Relaxed point defects in Ga4GeSb2Se (I-42m)

Each is one defect in a periodic cell, named by the atoms that it adds and removes. Nearby atoms may have rearranged, and its site needn't be the most stable one. Unless it was free, the lattice is the bulk crystal's, which may come from another functional.

One interstitial C atom (CGa24Ge6Sb12Se6, charge +3, atomic moments summing to 0.6 μB), loosely relaxed in r2SCAN:
49
Lattice="2.9741 -8.9223 -5.9519 2.9741 8.9223 -5.9519 8.9223 -2.9741 5.9519" pbc="T T T"
Sb 5.87 -2.849 -9.227
Sb 8.871 -0.125 -8.895
Ga 4.793 1.108 -7.636
Ga 4.521 -4.669 -7.271
Ga 7.388 -1.661 -7.293
Se 6.04 -6.087 -5.931
Ge 8.922 -2.968 -5.912
Se 11.894 -0.005 -5.941
Ge 8.954 2.943 -5.924
Se 5.964 -0.061 -5.842
Ga 13.318 -4.163 -4.703
Ga 4.652 4.622 -4.667
Ga 7.515 -4.436 -4.551
Ga 4.33 -1.656 -4.589
Ga 4.44 -7.535 -4.48
Ga 10.275 -1.425 -4.538
Ga 7.55 1.625 -4.447
C 1.868 4.093 -3.33
Sb 2.919 -0.027 -3.104
Sb 8.837 -6.064 -3.01
Sb 5.935 -3.016 -3.047
Sb 11.753 -2.964 -2.952
Sb 5.972 3.12 -2.994
Sb 3.019 -5.916 -2.943
Sb 11.906 2.932 -2.906
Sb 8.948 0.067 -2.848
Ga 4.516 1.424 -1.605
Ga 10.479 -4.739 -1.496
Ga 7.367 -1.503 -1.478
Ga 7.401 4.743 -1.498
Ga 10.589 -10.321 -1.403
Ga 7.311 -7.467 -1.373
Ga 4.617 -4.535 -1.376
Ga 1.442 -1.397 -1.442
Ga 10.398 1.571 -1.197
Ge 5.921 0.003 -0.199
Ge 11.928 -6.115 -0.073
Se 8.882 -3.176 -0.148
Se 3.109 -2.871 -0.115
Ge 0.077 0.094 -0.049
Se 8.813 3.201 -0.045
Ge 11.468 0.443 0.812
Ga 7.206 1.593 1.119
Ga 10.281 -1.683 1.231
Ga 10.429 -7.422 1.417
Ga 7.39 -4.576 1.447
Ga 4.573 -1.333 1.36
Sb 8.795 0.07 2.582
Sb 6.08 -2.829 2.9

One interstitial O atom (Ga24Ge6OSb12Se6, charge -2), relaxed in r2SCAN:
49
Lattice="2.9741 -8.9223 -5.9519 2.9741 8.9223 -5.9519 8.9223 -2.9741 5.9519" pbc="T T T"
Sb 5.947 -3.017 -8.91
Sb 8.919 0.005 -8.919
Ga 7.507 -1.57 -7.355
Ga 4.471 1.543 -7.383
Ga 4.389 -4.373 -7.256
Ge 8.914 -3.025 -5.966
Se 5.948 -0.025 -5.977
Se 5.94 -5.92 -5.93
Ge 2.975 -2.922 -5.889
Ge 3.125 2.943 -5.932
Ge 3.002 8.871 -5.943
Ga 7.492 1.567 -4.654
Ga 4.401 -7.5 -4.562
Ga 10.378 -1.589 -4.62
Ga 7.502 -4.387 -4.453
Ga 13.464 -4.389 -4.498
Ga 4.467 4.4 -4.527
Ga 4.388 -1.534 -4.432
Sb 8.942 -0.001 -3.168
Sb 9.041 -6.021 -3.087
Sb 2.821 0.076 -3.082
Sb 3.013 -5.914 -3.004
Sb 11.894 -2.963 -2.958
Sb 5.972 2.921 -2.977
Sb 6.074 -2.828 -2.899
Sb 11.78 2.857 -2.858
Ga 7.424 -7.315 -1.465
Ga 4.6 -4.457 -1.475
Ga 1.415 -1.449 -1.482
Ga 4.387 1.41 -1.467
Ga 10.445 -4.569 -1.414
Ga 7.377 4.515 -1.429
Ga 10.456 -10.517 -1.341
Ga 7.618 -1.116 -1.184
Ga 10.232 1.112 -1.168
Ge 5.967 -5.918 -0.053
Se 8.925 -8.931 -0.01
Se 8.904 -3.072 -0.009
Se 2.98 -2.979 -0.019
Ge 5.787 0.041 -0.029
O 8.914 -0.01 -0.006
Se 8.939 3.074 0.004
Ga 10.202 -1.164 1.183
Ga 7.603 1.164 1.177
Ga 7.41 -4.591 1.443
Ga 4.487 -1.437 1.402
Ga 10.43 -7.316 1.458
Sb 5.959 -2.976 2.948
Sb 8.906 0.005 3.14

One interstitial O atom (Ga24Ge6OSb12Se6), loosely relaxed in r2SCAN:
49
Lattice="2.9741 -8.9223 -5.9519 2.9741 8.9223 -5.9519 8.9223 -2.9741 5.9519" pbc="T T T"
Ge 5.935 0.019 -11.87
Sb 5.906 -2.974 -8.937
Sb 8.899 0.002 -8.918
Sb 5.93 2.985 -8.917
Ga 7.42 -1.522 -7.356
Ga 4.363 1.547 -7.381
Ga 4.398 -4.416 -7.337
Ge 8.847 -2.917 -5.959
Se 5.872 0.018 -5.972
Se 5.962 -5.949 -5.93
Ge 2.971 -2.992 -5.934
Ge 8.917 2.98 -5.948
Se 5.964 5.914 -5.882
Ge 3.101 2.762 -5.667
Ga 10.331 -1.533 -4.578
Ga 7.426 1.557 -4.602
Ga 4.393 -7.479 -4.526
Ga 7.54 -4.431 -4.526
Ga 13.408 -4.361 -4.526
Ga 4.428 -1.615 -4.513
Ga 4.45 4.391 -4.449
Sb 8.828 0.003 -3.081
Sb 8.959 -5.994 -2.968
Sb 5.999 -3.01 -2.955
Sb 11.84 -2.956 -2.978
Sb 5.968 2.955 -2.92
Sb 3.039 -0.169 -2.817
Ga 10.099 1.74 -1.635
Ga 10.49 -10.461 -1.416
Ga 7.357 -7.371 -1.404
Ga 4.52 -4.521 -1.394
Ga 10.466 -4.535 -1.381
Ga 7.39 -1.407 -1.388
Ga 4.539 1.415 -1.356
Ga 7.288 4.622 -1.412
Ga 1.416 -1.483 -1.274
O 10.548 0.704 -0.215
Se 8.913 -8.922 -0.009
Se 8.944 -2.971 0.028
Ge 5.976 0.004 0.031
Se 8.777 3.163 -0.004
Ga 10.445 -7.385 1.413
Ga 7.366 -4.494 1.402
Ga 4.531 -1.403 1.431
Ga 7.448 1.412 1.395
Ga 10.542 -1.634 1.602
Sb 8.937 -5.898 2.975
Sb 5.94 -2.957 2.986
Sb 8.984 -0.029 2.961

One interstitial O atom (Ga24Ge6OSb12Se6, charge -1, atomic moments summing to 0.6 μB), loosely relaxed in r2SCAN:
49
Lattice="2.9741 -8.9223 -5.9519 2.9741 8.9223 -5.9519 8.9223 -2.9741 5.9519" pbc="T T T"
Sb 5.947 -3.016 -8.918
Sb 8.909 0.004 -8.922
Ga 7.501 -1.571 -7.364
Ga 4.477 1.537 -7.391
Ga 4.417 -4.374 -7.252
Ge 8.931 -3.009 -5.987
Se 5.955 -0.027 -5.982
Ge 3.135 2.951 -5.952
Se 5.948 -5.927 -5.921
Ge 2.979 -2.942 -5.887
Se 11.891 -0.002 -5.948
Ge 2.986 8.886 -5.938
Ga 4.394 -7.498 -4.558
Ga 10.376 -1.587 -4.613
Ga 7.487 1.56 -4.645
Ga 7.527 -4.381 -4.499
Ga 13.46 -4.394 -4.501
Ga 4.407 -1.547 -4.474
Ga 4.465 4.402 -4.528
Sb 8.946 0.006 -3.161
Sb 2.843 0.072 -3.06
Sb 9.012 -6.029 -3.03
Sb 3.013 -5.911 -3.003
Sb 11.898 -2.961 -2.964
Sb 5.973 2.927 -2.98
Sb 6.079 -2.84 -2.874
Sb 11.782 2.863 -2.862
Ga 4.58 -4.459 -1.461
Ga 1.386 -1.443 -1.472
Ga 4.398 1.433 -1.461
Ga 7.393 -7.348 -1.432
Ga 10.48 -4.565 -1.41
Ga 7.381 4.516 -1.443
Ga 10.423 -10.51 -1.329
Ga 7.633 -1.124 -1.193
Ga 10.232 1.129 -1.17
Ge 5.954 -5.911 -0.038
Se 8.916 -3.079 -0.017
Se 2.976 -2.965 -0.026
Ge 5.779 0.02 -0.035
O 8.915 -0.008 0.007
Se 8.931 3.076 0.001
Ga 10.204 -1.158 1.146
Ga 7.607 1.153 1.139
Ga 7.411 -4.588 1.443
Ga 4.474 -1.44 1.405
Ga 10.429 -7.319 1.464
Sb 5.958 -2.97 2.942
Sb 8.907 0.003 3.168

One interstitial S atom (Ga24Ge6SSb12Se6, charge -2), loosely relaxed in r2SCAN:
49
Lattice="2.9741 -8.9223 -5.9519 2.9741 8.9223 -5.9519 8.9223 -2.9741 5.9519" pbc="T T T"
Ge 5.902 -0.219 -11.728
Sb 5.951 2.961 -8.927
Sb 6.329 -2.988 -8.585
Ga 4.19 -4.262 -7.703
Ga 4.308 1.733 -7.25
Ga 7.718 -1.43 -7.106
Se 5.966 -6.026 -5.901
Ge 9.041 -3.057 -5.907
Se 11.906 -0.052 -5.924
Se 5.942 0.053 -5.942
Ge 8.911 2.974 -5.935
Ga 7.525 -4.49 -4.563
Ga 4.413 -1.579 -4.558
Ga 4.32 4.501 -4.609
Ga 4.403 -7.552 -4.542
Ga 10.485 -1.674 -4.521
Ga 7.493 1.518 -4.543
Ga 13.629 -4.559 -4.122
S 12.512 -6.599 -3.977
Sb 5.782 2.916 -3.165
Sb 8.947 -0.103 -3.092
Sb 5.997 -2.988 -3.004
Sb 2.997 -0.023 -2.964
Sb 5.993 -8.897 -2.947
Sb 8.955 -5.932 -2.912
Sb 12.005 -2.942 -2.835
Ga 7.168 4.549 -1.733
Ga 10.283 1.546 -1.58
Ga 7.391 -7.328 -1.382
Ga 4.544 -4.52 -1.432
Ga 10.469 -4.466 -1.36
Ga 1.388 -1.451 -1.413
Ga 7.388 -1.396 -1.418
Ga 4.525 1.455 -1.374
Ga 10.315 -10.828 -1.201
Se 8.813 3.215 -0.688
Ge 11.908 -5.933 -0.061
Se 3.006 -2.936 -0.04
Se 8.909 -2.94 -0.001
Ge 6.082 0.144 -0.023
Ge 11.677 0.216 -0.001
Ga 4.59 -1.26 1.315
Ga 10.532 -7.379 1.362
Ga 7.363 -4.501 1.395
Ga 10.449 -1.379 1.481
Ga 7.475 1.308 1.676
Sb 5.847 -2.929 2.846
Sb 8.945 -5.963 2.884
Sb 8.802 -0.39 3.266

One interstitial S atom (Ga24Ge6SSb12Se6), loosely relaxed in r2SCAN:
49
Lattice="2.9741 -8.9223 -5.9519 2.9741 8.9223 -5.9519 8.9223 -2.9741 5.9519" pbc="T T T"
Ge 5.928 0.021 -11.822
Sb 5.942 -3.075 -8.975
Sb 8.883 0.02 -8.892
Ga 7.478 -1.636 -7.393
Ga 4.5 1.426 -7.399
Ga 4.405 -4.454 -7.338
Ge 3.444 3.35 -6.387
Ge 2.991 -2.991 -5.955
Ge 8.92 -2.995 -5.954
Se 5.973 -0.067 -5.952
Ge 8.872 2.987 -5.953
Se 5.96 -5.928 -5.916
Se 11.775 0.036 -5.83
Ga 4.619 4.575 -4.654
Ga 4.397 -7.458 -4.516
Ga 7.51 -4.383 -4.512
Ga 13.444 -4.437 -4.517
Ga 4.388 -1.565 -4.542
Ga 10.29 -1.563 -4.502
Ga 7.492 1.534 -4.543
Sb 8.925 -5.966 -2.981
Sb 2.975 -5.903 -2.979
Sb 11.874 -3.007 -2.968
Sb 5.978 -2.923 -2.969
Sb 3.034 0.031 -2.95
Sb 5.962 3.012 -3.012
Sb 8.939 0.029 -2.949
Sb 8.875 5.988 -2.942
Ga 10.597 1.576 -1.64
Ga 7.337 -7.347 -1.384
Ga 10.463 -4.566 -1.391
Ga 4.537 -4.466 -1.412
Ga 1.447 -1.319 -1.365
Ga 7.37 -1.346 -1.374
Ga 4.547 1.521 -1.386
Ga 7.375 4.51 -1.384
Ga 10.282 -10.504 -1.176
Se 8.815 -3.017 -0.036
Se 3.118 -2.785 -0.014
Ge 5.987 0.098 0.022
Se 8.962 3.012 -0.041
S 10.522 0.156 0.828
Ga 10.449 -7.328 1.421
Ga 7.268 -4.449 1.364
Ga 7.475 1.436 1.421
Ga 4.582 -1.282 1.468
Ga 9.996 -1.765 1.805
Sb 8.972 -5.71 2.846
Sb 8.677 -0.05 3.265

One interstitial S atom (Ga24Ge6SSb12Se6, charge +2), relaxed in r2SCAN:
49
Lattice="2.9741 -8.9223 -5.9519 2.9741 8.9223 -5.9519 8.9223 -2.9741 5.9519" pbc="T T T"
Sb 5.895 -2.991 -8.966
Sb 9.005 -0.082 -8.902
Ga 4.575 1.466 -7.576
Ga 4.375 -4.455 -7.366
Ga 7.416 -1.54 -7.393
Ge 3.719 3.51 -6.493
Se 5.98 -5.927 -5.99
Ge 8.824 -2.902 -5.96
Se 5.883 -0.005 -6.002
Ge 3.017 -8.884 -5.878
Se 11.872 -0.006 -5.86
Ge 8.92 2.875 -5.913
Ga 4.603 -7.553 -4.587
Ga 4.322 -1.55 -4.581
Ga 10.334 -1.546 -4.561
Ga 7.396 1.51 -4.591
Ga 4.656 4.739 -4.597
Ga 7.461 -4.363 -4.547
Ga 13.445 -4.31 -4.489
Sb 2.91 0.036 -3.053
Sb 5.891 3.001 -3.057
Sb 3.221 -6.004 -3.031
Sb 8.84 -5.924 -2.966
Sb 5.894 -2.947 -3.015
Sb 8.774 -0.08 -3.043
Sb 11.811 -2.971 -2.936
Sb 8.999 5.899 -2.889
Sb 12.019 2.631 -2.591
Ga 4.477 1.46 -1.45
Ga 7.223 4.627 -1.452
Ga 7.375 -7.417 -1.381
Ga 10.42 -4.58 -1.381
Ga 7.284 -1.46 -1.385
Ga 1.441 -1.383 -1.352
Ga 9.854 1.591 -1.389
Ga 4.618 -4.492 -1.349
Ga 10.42 -10.481 -1.238
Ge 11.862 -5.986 -0.004
Se 8.763 -3.153 0.012
Se 3.213 -2.764 -0.01
Ge 5.978 0.095 -0.033
Se 8.711 3.208 0.069
S 10.6 0.297 0.427
Ga 7.311 1.51 1.424
Ga 10.564 -7.486 1.45
Ga 4.741 -1.368 1.463
Ga 7.339 -4.766 1.587
Ga 9.975 -1.666 1.568
Sb 8.709 0.015 3.096

One interstitial S atom (Ga24Ge6SSb12Se6, charge -1, atomic moments summing to 0.6 μB), loosely relaxed in r2SCAN:
49
Lattice="2.9741 -8.9223 -5.9519 2.9741 8.9223 -5.9519 8.9223 -2.9741 5.9519" pbc="T T T"
Sb 5.954 2.967 -8.915
Sb 6.346 -3.025 -8.577
Ga 4.275 -4.36 -7.532
Ga 4.296 1.746 -7.263
Ga 7.65 -1.328 -7.11
Se 5.952 -6.026 -5.915
Ge 8.957 -3.018 -5.938
Se 11.916 -0.056 -5.931
Se 5.899 0.084 -5.934
Ge 3.001 8.768 -5.826
Ga 7.494 -4.467 -4.562
Ga 7.516 1.535 -4.562
Ga 4.334 4.479 -4.629
Ga 4.421 -7.528 -4.526
Ga 10.445 -1.653 -4.545
Ga 4.398 -1.569 -4.544
Ga 13.638 -4.447 -4.191
S 12.725 -6.53 -3.852
Sb 5.79 2.891 -3.167
Sb 8.914 -0.096 -3.082
Sb 6.01 -8.893 -2.956
Sb 8.995 -5.931 -2.994
Sb 5.974 -2.99 -3.003
Sb 2.967 -0.027 -2.972
Sb 8.847 5.916 -3.035
Sb 11.98 -2.922 -2.856
Ga 7.106 4.53 -1.695
Ga 10.254 1.51 -1.533
Ga 7.455 -7.341 -1.414
Ga 4.558 -4.535 -1.425
Ga 10.482 -4.489 -1.391
Ga 1.411 -1.475 -1.416
Ga 7.371 -1.42 -1.418
Ga 4.521 1.406 -1.382
Ga 10.361 -10.749 -1.244
Se 8.624 3.06 -0.515
Ge 5.983 -5.958 -0.012
Ge 11.899 -5.94 -0.029
Se 3.012 -2.962 -0.032
Se 8.917 -2.959 -0.009
Ge 6.044 0.076 0.007
Ge 11.677 0.198 0.011
Ga 10.505 -7.385 1.398
Ga 7.383 -4.512 1.39
Ga 4.581 -1.353 1.368
Ga 7.552 1.48 1.425
Ga 10.432 -1.4 1.461
Sb 8.911 -5.972 2.932
Sb 8.78 -0.289 3.151

One interstitial S atom (Ga24Ge6SSb12Se6, charge +1, atomic moments summing to 0.5 μB), loosely relaxed in r2SCAN:
49
Lattice="2.9741 -8.9223 -5.9519 2.9741 8.9223 -5.9519 8.9223 -2.9741 5.9519" pbc="T T T"
Sb 5.932 -3.019 -8.967
Sb 8.951 -0.03 -8.908
Ga 4.599 1.385 -7.474
Ga 4.376 -4.441 -7.368
Ga 7.466 -1.583 -7.389
Ge 3.802 3.411 -6.446
Se 5.964 -5.932 -5.986
Se 5.953 -0.073 -5.963
Ge 2.995 -8.887 -5.903
Ge 8.869 -2.947 -5.948
Se 11.838 -0.004 -5.873
Ge 8.903 2.952 -5.894
Ga 4.525 -7.513 -4.577
Ga 4.323 -1.563 -4.575
Ga 7.43 1.524 -4.573
Ga 4.688 4.671 -4.581
Ga 7.459 -4.367 -4.54
Ga 13.464 -4.347 -4.493
Ga 10.337 -1.563 -4.539
Sb 2.919 0.049 -3.051
Sb 3.116 -6.002 -3.024
Sb 8.842 -5.927 -2.959
Sb 5.885 -2.955 -2.997
Sb 8.798 -0.073 -3.027
Sb 5.938 2.998 -3
Sb 11.847 -2.985 -2.937
Sb 8.95 5.93 -2.929
Sb 11.933 2.797 -2.768
Ga 7.326 -7.376 -1.365
Ga 10.431 -4.572 -1.389
Ga 4.555 -4.51 -1.371
Ga 1.42 -1.381 -1.381
Ga 7.277 -1.44 -1.394
Ga 4.479 1.47 -1.442
Ga 9.986 1.579 -1.428
Ga 7.284 4.597 -1.421
Ga 10.381 -10.483 -1.261
Ge 11.847 -5.998 0.005
Se 8.771 -3.101 -0.01
Se 3.178 -2.763 -0.01
Ge 5.956 0.088 -0.02
Se 8.765 3.156 0.05
S 10.637 0.258 0.389
Ga 7.317 1.505 1.419
Ga 10.487 -7.459 1.462
Ga 4.668 -1.339 1.469
Ga 7.371 -4.673 1.564
Ga 9.986 -1.649 1.559
Sb 8.71 0.014 3.103

One interstitial Cl atom (ClGa24Ge6Sb12Se6, charge -1), relaxed in r2SCAN:
49
Lattice="2.9741 -8.9223 -5.9519 2.9741 8.9223 -5.9519 8.9223 -2.9741 5.9519" pbc="T T T"
Ge 5.955 -0.032 -11.859
Sb 5.936 -3.016 -8.937
Sb 8.903 -0.004 -8.912
Ga 7.491 -1.598 -7.372
Ga 4.455 1.513 -7.364
Ga 4.4 -4.372 -7.282
Ge 8.94 -3.019 -6.006
Se 5.952 -0.049 -5.977
Se 5.936 -5.916 -5.929
Ge 2.971 -2.936 -5.939
Ge 3.134 2.939 -5.924
Ga 7.52 -4.399 -4.556
Ga 10.355 -1.581 -4.625
Ga 7.47 1.553 -4.626
Ga 4.403 -7.496 -4.546
Ga 13.422 -4.389 -4.508
Ga 4.387 -1.539 -4.531
Ga 4.483 4.389 -4.517
Sb 8.94 0.004 -3.161
Sb 2.975 -5.944 -3.003
Sb 8.912 -5.928 -2.959
Sb 5.956 -2.973 -3.031
Sb 11.87 -2.959 -2.96
Sb 5.993 2.941 -2.951
Sb 2.972 -0.02 -2.945
Ga 4.538 -4.512 -1.454
Ga 7.32 -1.325 -1.476
Ga 10.565 1.321 -1.463
Ga 7.356 -7.363 -1.405
Ga 10.441 -4.525 -1.377
Ga 1.426 -1.432 -1.382
Ga 4.455 1.469 -1.396
Ga 7.437 4.525 -1.422
Ga 10.474 -10.502 -1.34
Se 8.921 -8.925 -0.01
Ge 5.924 -5.929 -0.025
Se 8.904 -3.091 -0.002
Se 2.986 -2.987 -0.019
Ge 5.817 0.038 -0.004
Cl 8.933 -0.008 -0.02
Se 8.944 3.103 0.007
Ga 10.466 -7.349 1.405
Ga 7.372 -4.534 1.382
Ga 4.48 -1.422 1.405
Ga 10.504 -1.371 1.473
Ga 7.326 1.377 1.466
Sb 5.968 -2.946 2.944
Sb 8.926 -5.917 2.963
Sb 8.917 0.006 3.136

One interstitial Cl atom (ClGa24Ge6Sb12Se6, charge +1), loosely relaxed in r2SCAN:
49
Lattice="2.9741 -8.9223 -5.9519 2.9741 8.9223 -5.9519 8.9223 -2.9741 5.9519" pbc="T T T"
Sb 5.967 -2.969 -8.968
Ga 4.379 -4.353 -7.405
Ga 7.533 -1.52 -7.439
Ga 4.46 1.528 -7.419
Ge 9.014 -2.901 -6.056
Se 5.934 -5.918 -5.992
Se 5.993 -0.015 -5.98
Ge 3.077 2.968 -6.013
Ge 2.983 -8.899 -5.943
Ge 8.827 3.01 -5.807
Ga 7.516 -4.353 -4.805
Ga 4.417 -7.468 -4.553
Ga 13.455 -4.407 -4.558
Ga 4.496 -1.617 -4.581
Ga 10.402 -1.499 -4.59
Ga 4.43 4.421 -4.578
Ga 7.441 1.523 -4.475
Sb 5.997 -8.864 -3.015
Sb 3.006 -5.915 -3.009
Sb 6.027 -3.054 -2.955
Sb 11.893 -2.969 -3.014
Sb 8.947 -0.013 -2.999
Sb 5.924 2.993 -2.967
Cl 10.391 -6.773 -2.91
Sb 3.147 -0.12 -2.928
Sb 8.359 -5.347 -2.594
Ga 10.55 1.393 -1.47
Ga 10.509 -10.454 -1.417
Ga 4.504 -4.52 -1.358
Ga 1.438 -1.405 -1.391
Ga 7.39 -1.412 -1.424
Ga 4.549 1.476 -1.377
Ga 7.411 4.499 -1.443
Ga 7.206 -7.333 -1.273
Ga 10.406 -4.275 -1.257
Se 8.95 -8.839 -0.059
Se 9.023 2.939 -0.093
Ge 11.88 -5.885 -0.043
Se 2.999 -2.931 0.017
Ge 5.956 0 -0.025
Se 8.928 -2.812 0.155
Ga 7.863 0.99 1.078
Ga 10.511 -7.334 1.379
Ga 10.781 -1.539 1.399
Ga 4.574 -1.414 1.428
Ga 7.397 -4.504 1.453
Sb 8.981 -5.934 2.956
Sb 5.982 -2.952 2.992
Sb 9.231 -0.248 2.983

One interstitial Cl atom (ClGa24Ge6Sb12Se6, atomic moments summing to 0.6 μB), loosely relaxed in r2SCAN:
49
Lattice="2.9741 -8.9223 -5.9519 2.9741 8.9223 -5.9519 8.9223 -2.9741 5.9519" pbc="T T T"
Ge 5.956 -0.023 -11.856
Sb 5.911 -3.004 -8.945
Sb 8.893 -0.017 -8.911
Ga 7.457 -1.587 -7.371
Ga 4.445 1.483 -7.394
Ga 4.415 -4.392 -7.276
Ge 8.908 -3.004 -6.008
Se 5.945 -0.037 -5.981
Ge 3.114 2.928 -5.957
Se 5.957 -5.941 -5.929
Ge 2.983 -2.953 -5.936
Se 11.875 -0.005 -5.942
Ga 7.523 -4.421 -4.557
Ga 10.328 -1.585 -4.619
Ga 7.474 1.55 -4.625
Ga 4.407 -7.498 -4.548
Ga 13.398 -4.38 -4.535
Ga 4.417 -1.564 -4.54
Ga 4.436 4.411 -4.538
Sb 8.923 -0.001 -3.13
Sb 2.977 -5.945 -2.989
Sb 5.979 -2.985 -3.011
Sb 11.849 -2.97 -2.973
Sb 5.975 2.963 -2.985
Sb 8.909 -5.941 -2.936
Sb 3.02 -0.041 -2.939
Ga 10.551 1.364 -1.504
Ga 7.352 -7.386 -1.401
Ga 4.527 -4.499 -1.448
Ga 10.461 -4.532 -1.372
Ga 1.424 -1.411 -1.394
Ga 7.351 -1.361 -1.447
Ga 4.498 1.461 -1.397
Ga 7.403 4.558 -1.44
Ga 10.432 -10.505 -1.322
Ge 5.924 -5.919 -0.027
Se 8.926 -3.058 0.001
Se 2.966 -2.97 -0.024
Ge 5.854 0.012 0.001
Se 8.918 3.153 -0.029
Cl 8.998 0.107 0.059
Ga 10.478 -7.359 1.405
Ga 7.372 -4.52 1.367
Ga 4.468 -1.432 1.404
Ga 10.523 -1.42 1.48
Ga 7.357 1.356 1.481
Sb 8.942 -5.901 2.945
Sb 5.964 -2.944 2.941
Sb 8.945 -0.042 3.17

One interstitial Ni atom (Ga24Ge6NiSb12Se6, charge +2, atomic moments summing to 1.4 μB), loosely relaxed in r2SCAN:
49
Lattice="2.9741 -8.9223 -5.9519 2.9741 8.9223 -5.9519 8.9223 -2.9741 5.9519" pbc="T T T"
Sb 5.922 -3.02 -8.816
Ga 4.441 1.553 -7.362
Ga 4.346 -4.47 -7.288
Ga 7.544 -1.497 -7.31
Ge 8.925 2.947 -5.952
Se 5.932 -5.963 -5.917
Ge 8.904 -3.004 -5.904
Se 5.923 0.001 -5.928
Se 11.884 -0.034 -5.939
Ga 13.493 -4.379 -4.554
Ga 7.49 1.543 -4.557
Ga 4.465 4.458 -4.607
Ga 4.395 -7.514 -4.532
Ga 7.466 -4.427 -4.518
Ga 4.385 -1.564 -4.531
Ga 10.361 -1.578 -4.544
Sb 5.955 -8.926 -2.985
Sb 8.901 -5.961 -2.956
Sb 2.987 -5.941 -2.972
Sb 5.947 -2.969 -2.973
Sb 2.973 -0.016 -2.963
Sb 8.899 -0.042 -2.958
Sb 5.896 2.952 -2.989
Sb 11.899 -3.003 -2.923
Ga 10.44 1.469 -1.505
Ga 7.314 4.59 -1.482
Ga 10.451 -10.495 -1.38
Ga 7.374 -7.402 -1.381
Ga 10.447 -4.555 -1.376
Ga 4.556 -4.542 -1.411
Ga 1.431 -1.449 -1.403
Ga 7.35 -1.447 -1.368
Ga 4.482 1.421 -1.377
Ge 11.873 -5.96 0.036
Se 2.995 -2.981 -0.028
Se 8.894 -3.004 0.001
Ge 11.802 -0.088 0.025
Ge 0.028 -0.001 -0.012
Ge 5.937 0.002 0.006
Se 8.884 2.925 0.06
Ni 11.066 2.057 0.789
Ga 10.454 -7.417 1.403
Ga 7.359 -4.547 1.394
Ga 4.522 -1.436 1.416
Ga 10.385 -1.504 1.458
Ga 7.33 1.401 1.454
Sb 8.945 -5.937 2.944
Sb 5.966 -2.98 2.958
Sb 8.88 -0.025 3

One interstitial Ni atom (Ga24Ge6NiSb12Se6, charge +4, atomic moments summing to 1.6 μB), relaxed in r2SCAN:
49
Lattice="2.9741 -8.9223 -5.9519 2.9741 8.9223 -5.9519 8.9223 -2.9741 5.9519" pbc="T T T"
Sb 5.88 -3.036 -8.928
Sb 8.924 -0.012 -8.876
Sb 5.932 2.954 -8.895
Ga 7.415 -1.539 -7.372
Ga 4.424 1.454 -7.368
Ga 4.47 -4.446 -7.204
Ge 8.87 -2.999 -6.004
Se 5.99 -5.968 -5.869
Ge 2.989 -2.938 -5.906
Se 5.954 -0.008 -5.948
Se 11.89 -0.033 -5.914
Se 5.931 5.953 -5.943
Ga 13.468 -4.377 -4.672
Ga 10.287 -1.599 -4.6
Ga 7.519 1.543 -4.586
Ga 4.384 4.358 -4.615
Ga 4.413 -7.511 -4.536
Ga 7.518 -4.383 -4.527
Ga 4.448 -1.516 -4.525
Ni 11.898 -5.93 -3.343
Sb 11.833 -3.047 -2.97
Sb 2.984 0.022 -2.951
Sb 8.915 -0.026 -2.992
Sb 5.95 2.973 -3.006
Sb 8.988 -5.897 -2.907
Sb 5.954 -2.978 -2.936
Ga 10.5 1.375 -1.475
Ga 10.436 -10.405 -1.407
Ga 7.442 -7.423 -1.386
Ga 4.495 -4.514 -1.402
Ga 1.46 -1.447 -1.421
Ga 7.391 -1.421 -1.397
Ga 4.529 1.46 -1.407
Ga 7.345 4.53 -1.449
Ga 10.419 -4.446 -1.257
Ge 0.047 0.049 -0.05
Ge 11.9 -0.041 -0.057
Se 8.92 2.964 -0.066
Ge 5.964 -5.947 -0.025
Ge 5.92 -0.014 -0.013
Se 8.902 -2.911 0.08
Ga 7.358 1.408 1.339
Ga 10.469 -7.408 1.375
Ga 7.366 -4.521 1.365
Ga 4.505 -1.431 1.38
Ga 10.504 -1.387 1.412
Sb 8.932 -5.935 2.983
Sb 5.962 -2.961 2.997
Sb 8.981 0.076 3.031

One interstitial Ni atom (Ga24Ge6NiSb12Se6, charge +1, atomic moments summing to 0.8 μB), relaxed in r2SCAN:
49
Lattice="2.9741 -8.9223 -5.9519 2.9741 8.9223 -5.9519 8.9223 -2.9741 5.9519" pbc="T T T"
Sb 8.922 -0.005 -8.924
Sb 5.981 -3.049 -8.824
Ga 4.384 1.571 -7.399
Ga 4.377 -4.467 -7.293
Ga 7.498 -1.481 -7.31
Se 5.948 5.934 -5.955
Se 5.942 -5.984 -5.917
Ge 2.971 -2.987 -5.935
Ge 8.885 -2.974 -5.914
Se 5.909 0.027 -5.938
Se 11.882 -0.019 -5.94
Ge 8.912 2.957 -5.942
Ga 13.49 -4.418 -4.561
Ga 4.431 4.402 -4.579
Ga 4.39 -7.513 -4.517
Ga 7.476 -4.426 -4.518
Ga 4.396 -1.563 -4.533
Ga 10.368 -1.584 -4.537
Ga 7.492 1.533 -4.541
Sb 8.907 -5.971 -2.96
Sb 2.978 -5.931 -2.976
Sb 5.947 -2.977 -2.969
Sb 11.911 -3.027 -2.963
Sb 2.977 -0.029 -2.963
Sb 8.914 -0.043 -2.963
Sb 5.914 2.939 -2.98
Ga 10.453 1.452 -1.481
Ga 7.289 4.604 -1.484
Ga 10.459 -10.483 -1.379
Ga 7.361 -7.388 -1.384
Ga 10.464 -4.561 -1.394
Ga 4.531 -4.53 -1.394
Ga 7.366 -1.45 -1.374
Ga 1.426 -1.443 -1.393
Ga 4.5 1.4 -1.378
Se 8.913 -3.006 0.003
Ge 11.845 -0.065 0.037
Ge 0.021 -0.001 0
Ge 5.94 -0.019 0.012
Se 8.847 2.94 0.036
Ni 11.007 2.093 0.796
Ga 10.462 -7.391 1.4
Ga 7.361 -4.541 1.402
Ga 4.508 -1.435 1.412
Ga 7.338 1.39 1.443
Ga 10.422 -1.494 1.452
Sb 8.941 -5.939 2.952
Sb 5.961 -2.969 2.963
Sb 8.906 -0.024 2.992
